Relaxed structures from a DFT study of amorphous Ti80Si20; melt-quenched

They can include metastable forms, forms that only their symmetry keeps from distorting, and reference structures, such as a clean host or a free molecule. Many lattices were held, and may come from another functional. Learned potentials proposed many of the starting structures, and made any amorphous part.

A cell of the glass (28 Si and 112 Ti atoms), relaxed in PBEsol with its volume free:
140
Lattice="13.0615 0 0 0 13.0615 0 0 0 13.0615" pbc="T T T"
Ti 4.717 9.811 0.443
Si 4.839 12.473 0.396
Ti 11.656 7.571 0.452
Ti 8.665 2.044 0.719
Ti 9.453 4.924 0.898
Ti 8.67 12.153 0.94
Ti 11.311 0.642 0.992
Ti 3.15 7.671 1.019
Ti 7.524 9.105 0.957
Ti 2.579 3.802 1.118
Si 5.1 2.922 1.158
Ti 12.924 3.847 1.353
Ti 0.747 9.601 1.404
Ti 1.033 1.242 1.534
Si 7.389 6.373 1.547
Ti 2.621 11.679 1.459
Ti 11.15 10.461 1.57
Ti 4.958 5.448 1.802
Ti 0.856 6.384 1.777
Ti 6.527 0.798 1.945
Ti 6.068 11.101 2.136
Ti 3.763 1.047 2.213
Ti 10.667 3.098 2.27
Ti 9.598 7.656 2.262
Si 0.071 12.03 2.275
Ti 7.221 3.765 2.405
Si 11.443 5.771 2.429
Ti 5.523 8.119 2.394
Si 10.083 12.533 2.969
Ti 8.814 10.106 3.226
Si 1.749 4.557 3.349
Si 1.662 8.226 3.303
Ti 12.086 8.251 3.289
Ti 8.729 1.62 3.387
Ti 3.617 9.912 3.466
Ti 4.158 3.536 3.586
Ti 3.374 6.429 3.644
Ti 12.118 1.067 3.663
Ti 9.287 5.108 3.768
Ti 1.599 2.184 4.029
Si 4.859 12.43 4.044
Ti 1.983 12.867 3.964
Ti 7.535 7.5 4.078
Ti 12.508 4.125 4.242
Ti 7.663 12.332 4.153
Ti 0.979 10.45 4.331
Ti 6.109 1.787 4.396
Ti 11.411 10.894 4.362
Ti 6.144 10.159 4.542
Ti 5.937 5.434 4.566
Si 10.394 2.83 4.897
Si 4.898 7.955 4.868
Ti 0.953 6.44 5.031
Ti 11.354 6.327 5.188
Ti 9.817 8.486 5.265
Ti 10.355 0.134 5.524
Ti 3.91 1.221 5.682
Ti 7.87 3.619 5.772
Ti 2.428 8.577 5.844
Si 9.215 10.894 5.754
Si 0.01 12.56 5.761
Si 7.916 1.028 5.915
Ti 2.229 3.819 5.868
Ti 12.479 8.743 5.964
Ti 3.167 11.543 5.955
Ti 12.542 2.09 6.142
Si 5.003 3.542 6.095
Ti 8.635 6.175 6.271
Ti 3.909 6.107 6.49
Ti 5.881 12.278 6.549
Si 6.301 7.117 6.669
Ti 7.351 9.443 6.679
Si 13.033 4.801 6.819
Ti 4.748 9.481 6.917
Ti 1.853 1.14 6.97
Ti 10.567 4.332 6.952
Ti 11.329 11.282 7.226
Ti 9.845 1.975 7.329
Ti 0.976 10.575 7.521
Ti 6.374 1.952 7.719
Ti 0.549 7.26 7.724
Ti 8.326 12.328 7.712
Ti 10.861 6.888 7.865
Ti 6.047 4.948 7.951
Ti 9.459 9.615 8.116
Ti 12.852 0.195 8.338
Ti 3.701 3.074 8.342
Ti 2.132 5.41 8.342
Ti 3.883 12.85 8.325
Si 3.015 7.821 8.399
Ti 0.371 2.802 8.55
Ti 8.504 4.257 8.5
Si 12.038 9.066 8.539
Ti 8.265 7.264 8.643
Ti 6.405 10.659 9.032
Ti 5.501 7.826 9.073
Ti 3.459 10.192 9.071
Ti 10.313 0.132 9.201
Si 8.448 1.924 9.467
Ti 12.664 4.867 9.578
Ti 10.869 2.86 9.89
Ti 11.932 11.201 9.93
Ti 1.639 11.828 9.929
Ti 6.846 0.011 9.96
Ti 1.132 9.142 10.031
Ti 2.051 1.255 10.086
Si 4.677 1.415 10.116
Ti 4.372 5.329 10.094
Si 10.1 5.634 10.081
Ti 6.355 3.292 10.194
Si 2.037 3.819 10.223
Ti 10.28 8.357 10.406
Ti 7.171 5.867 10.459
Ti 12.606 7.071 10.476
Ti 9.04 11.172 10.504
Ti 7.632 8.84 10.871
Ti 3.233 7.647 11.005
Si 5.065 9.559 10.968
Ti 4.314 12.1 10.987
Ti 12.315 0.7 11.094
Ti 8.769 3.74 11.492
Ti 9.237 0.748 11.679
Ti 3.828 3.111 11.865
Ti 12.268 9.725 12.029
Ti 0.564 2.791 12.077
Ti 1.372 5.442 12.072
Ti 2.502 10.153 12.122
Ti 11.579 5.11 12.189
Ti 6.785 11.291 12.18
Ti 6.131 1.364 12.366
Ti 8.977 6.843 12.377
Si 10.854 11.874 12.391
Ti 5.758 7.413 12.539
Si 1.065 7.971 12.503
Ti 2.7 0.641 12.588
Si 10.933 2.68 12.595
Si 3.897 5.628 12.565
Ti 6.452 4.566 12.717
Ti 9.596 9.574 12.704
Ti 0.461 11.999 12.757

A cell of the glass (28 Si and 112 Ti atoms), relaxed in PBEsol with its volume free:
140
Lattice="13.0923 0 0 0 13.0923 0 0 0 13.0923" pbc="T T T"
Si 1.929 5.789 0.001
Si 6.249 5.571 0.135
Ti 6.68 8.145 0.161
Ti 8.776 5.007 0.325
Ti 11.952 8.309 0.262
Ti 4.053 6.964 0.688
Ti 5.173 10.417 0.684
Si 0.796 10.102 0.772
Ti 12.836 2.182 0.925
Si 6.968 12.183 1.14
Ti 12.915 4.905 1.228
Ti 5.169 0.86 1.27
Ti 6.909 3.401 1.346
Ti 9.534 12.292 1.328
Ti 2.468 1.949 1.485
Ti 9.808 8.994 1.748
Ti 10.562 6.353 1.788
Ti 1.012 7.47 1.851
Ti 3.021 9.443 1.89
Ti 0.93 12.424 1.914
Si 11.692 0.303 2.137
Ti 10.154 2.594 2.073
Ti 11.792 10.815 2.077
Ti 2.427 4.742 2.198
Ti 7.684 6.876 2.184
Ti 7.481 9.813 2.245
Ti 3.398 12.151 2.195
Si 4.519 3.128 2.322
Si 5.341 8.377 2.52
Ti 7.66 1.097 2.585
Ti 5.385 5.505 2.802
Ti 8.762 4.742 3.309
Ti 5.627 11.544 3.375
Ti 12.965 2.098 3.493
Ti 3.307 7.067 3.489
Ti 11.932 8.136 3.474
Ti 0.863 10.028 3.481
Si 8.256 11.866 3.573
Si 1.975 0.762 3.708
Ti 0.174 5.3 3.704
Ti 4.49 0.854 3.899
Ti 10.206 0.345 4.114
Ti 9.135 7.862 4.134
Ti 6.215 3.134 4.238
Ti 10.327 10.455 4.273
Si 8.795 2.439 4.36
Ti 2.95 3.145 4.356
Si 10.855 5.99 4.384
Ti 12.901 12.491 4.514
Ti 4.004 9.496 4.613
Ti 6.114 7.743 4.881
Ti 2.441 11.668 4.982
Ti 6.939 0.597 5.084
Ti 10.953 3.555 5.139
Ti 1.315 7.869 5.114
Ti 7.239 10.024 5.12
Si 2.196 5.441 5.291
Ti 7.297 5.753 5.259
Si 0.65 3.413 5.503
Ti 4.793 4.798 5.78
Ti 11.082 7.995 6.148
Ti 1.86 1.162 6.212
Ti 12.12 1.486 6.186
Ti 12.886 10.25 6.158
Ti 5.003 11.878 6.191
Ti 8.447 11.946 6.172
Ti 4.614 1.782 6.258
Ti 12.684 5.626 6.269
Si 11.001 12.204 6.321
Ti 3.905 7.147 6.402
Ti 9.425 1.252 6.547
Ti 7.965 3.597 6.47
Si 8.248 7.948 6.506
Ti 9.66 5.782 6.645
Si 5.207 9.256 6.931
Ti 9.779 9.976 6.911
Ti 2.817 3.64 7.273
Ti 2.553 9.354 7.262
Si 0.19 8.002 7.372
Ti 6.818 0.314 7.798
Ti 0.053 12.777 7.808
Ti 1.853 6.271 7.873
Ti 6.482 6.735 7.918
Ti 2.702 12.097 7.912
Ti 0.039 3.345 8.031
Ti 10.529 3.8 8.036
Ti 7.471 9.962 8.037
Ti 5.918 3.342 8.171
Si 4.22 5.445 8.545
Ti 11.535 9.392 8.619
Ti 9.487 12.357 8.611
Si 8.514 2.258 8.676
Ti 11.192 1.366 8.811
Ti 11.977 6.153 8.784
Ti 4.457 1.117 8.891
Ti 9.266 7.584 8.891
Si 0.715 10.485 8.856
Ti 8.219 4.897 9.038
Ti 5.096 11.053 8.962
Ti 1.783 1.574 9.09
Ti 4.277 8.041 9.073
Ti 1.689 4.282 9.744
Ti 0.944 8.004 9.838
Si 7.409 11.676 10.059
Ti 11.618 11.858 10.063
Ti 9.419 9.956 10.249
Ti 6.93 1.224 10.294
Ti 4.432 3.463 10.335
Si 12.089 3.953 10.315
Ti 2.798 10.019 10.263
Ti 6.722 9.16 10.37
Si 3.487 12.427 10.384
Si 11.312 7.872 10.61
Ti 0.997 12.425 10.564
Ti 5.466 6.018 10.764
Ti 9.732 2.629 10.895
Ti 2.948 6.277 10.868
Ti 10.11 5.549 10.99
Ti 12.501 1.517 11.094
Ti 7.745 6.701 11.108
Ti 12.854 9.91 11.3
Ti 9.422 12.737 11.392
Ti 7.273 3.892 11.468
Ti 3.304 1.473 11.668
Ti 12.958 6.157 11.661
Ti 4.566 8.614 11.74
Ti 5.577 12.483 11.864
Si 5.681 2.116 12.281
Ti 1.235 3.462 12.252
Ti 9.397 7.991 12.447
Ti 1.933 8.389 12.422
Ti 7.826 10.588 12.524
Si 1.213 0.67 12.742
Si 10.424 10.509 12.664
Ti 2.644 11.581 12.714
Ti 11.26 3.864 12.778
Ti 12.3 12.265 12.85
Ti 8.013 1.246 13.005
Si 10.651 1.249 12.966
Ti 4.109 4.078 13.01

A cell of the glass (28 Si and 112 Ti atoms), relaxed in PBEsol with its volume free:
140
Lattice="13.0695 0 0 0 13.0695 0 0 0 13.0695" pbc="T T T"
Si 3.096 3.508 0.006
Si 12.737 11.148 0.309
Ti 1.648 7.112 0.521
Ti 5.527 7.75 0.642
Ti 5.279 10.369 0.57
Ti 10.085 11.194 0.579
Ti 9.485 5.244 0.667
Ti 12.234 5.902 0.66
Ti 2.222 9.77 0.838
Ti 11.368 3.255 0.922
Ti 7.692 9.383 0.947
Ti 1.947 12.5 0.888
Ti 7.55 3.525 0.957
Ti 7.661 12.145 1.011
Ti 12.148 0.45 1.191
Ti 5.082 2.596 1.333
Ti 4.734 5.271 1.265
Ti 12.647 8.745 1.348
Ti 9.41 1.452 1.414
Ti 9.994 8.266 1.449
Ti 4.816 12.898 1.508
Ti 1.612 4.568 1.845
Ti 2.629 1.796 2.128
Ti 7.598 6.567 2.086
Si 7.016 1.179 2.382
Ti 3.613 7.554 2.418
Si 0.183 2.376 2.458
Si 0.276 6.659 2.804
Ti 0.872 11.02 2.786
Si 9.474 3.886 2.929
Ti 10.55 6.375 3.028
Ti 3.925 10.283 3.025
Si 8.901 10.467 2.969
Ti 11.428 11.417 2.98
Ti 6.3 8.698 3.162
Ti 6.401 11.511 3.242
Ti 12.141 4.474 3.323
Ti 1.629 8.72 3.327
Ti 6.431 3.844 3.405
Si 3.804 3.948 3.36
Si 2.984 12.678 3.446
Ti 9.137 12.888 3.676
Ti 4.871 1.525 3.843
Ti 11.149 1.958 3.893
Ti 0.526 0.261 3.995
Ti 11.878 8.629 4.019
Ti 5.377 6.192 4.175
Ti 8.746 8.28 4.319
Ti 2.411 5.941 4.432
Ti 1.505 3.146 4.46
Ti 8.133 5.716 4.488
Ti 8.274 2.275 4.565
Si 7.07 0.126 5.186
Ti 2.397 10.774 5.239
Ti 4.689 12.278 5.342
Si 11.284 12.805 5.283
Ti 12.931 6.116 5.351
Ti 3.623 8.163 5.413
Ti 5.428 9.799 5.372
Ti 10.255 10.455 5.446
Ti 12.941 10.801 5.419
Ti 9.926 4.229 5.512
Si 10.43 6.815 5.569
Ti 7.741 10.71 5.554
Ti 2.798 1.171 5.728
Si 1.065 8.464 5.715
Si 12.319 3.548 5.772
Ti 3.95 3.732 5.928
Ti 6.678 4.267 6.125
Si 5.507 1.675 6.251
Ti 0.013 1.233 6.455
Ti 6.689 7.5 6.452
Si 4.547 6.087 6.723
Ti 10.383 1.951 6.754
Ti 11.911 8.495 6.842
Ti 9.076 12.838 6.757
Ti 1.47 4.046 7.02
Ti 1.989 6.668 7.298
Ti 8.711 6.028 7.424
Ti 9.22 8.694 7.436
Ti 1.484 12.328 7.372
Ti 11.547 5.478 7.514
Ti 7.716 2.015 7.595
Ti 3.943 10.631 7.574
Ti 6.433 12.321 7.585
Ti 11.453 11.531 7.686
Si 6.544 9.746 7.79
Ti 4.113 0.228 7.985
Ti 1.285 9.583 8.024
Ti 1.876 1.819 8.418
Ti 12.157 3.076 8.418
Ti 5.008 2.838 8.495
Ti 4.609 7.972 8.615
Ti 6.386 5.22 8.7
Ti 8.621 11.141 8.735
Si 13.004 7.239 8.764
Ti 9.493 3.914 8.943
Ti 12.324 0.65 9.037
Ti 3.548 5.052 8.997
Ti 9.639 1.074 9.421
Ti 0.789 4.936 9.427
Ti 7.404 7.947 9.41
Ti 10.399 6.907 9.548
Ti 11.943 9.332 9.541
Si 0.211 11.463 9.526
Si 3.132 9.84 9.843
Ti 2.615 12.407 9.823
Ti 2.17 7.417 9.948
Ti 5.521 10.946 9.902
Si 7.246 2.828 10.042
Ti 7.375 0.078 10.125
Si 9.508 9.266 10.151
Ti 5.041 1.069 10.459
Si 0.358 2.508 10.542
Ti 2.866 2.872 10.633
Ti 10.973 11.705 10.836
Ti 8.29 5.299 10.859
Ti 5.543 6.546 10.904
Ti 11.379 4.396 11.154
Ti 12.978 7.186 11.388
Ti 0.968 9.913 11.428
Si 6.177 9.008 11.554
Ti 8.08 10.803 11.609
Ti 0.644 13.041 11.6
Ti 11.393 1.491 11.744
Ti 5.42 3.789 11.654
Ti 9.12 2.866 11.913
Ti 3.288 5.772 11.881
Ti 3.637 8.54 11.948
Ti 0.939 4.7 12.03
Si 10.531 6.691 12.045
Ti 3.404 11.332 11.964
Si 9.212 0.148 12.146
Ti 8.296 7.741 12.089
Ti 11.171 9.202 12.113
Si 5.802 12.339 12.108
Ti 3.462 1.018 12.491
Ti 6.909 1.45 12.641
Si 6.881 5.664 12.899
Ti 0.833 2.24 13.041
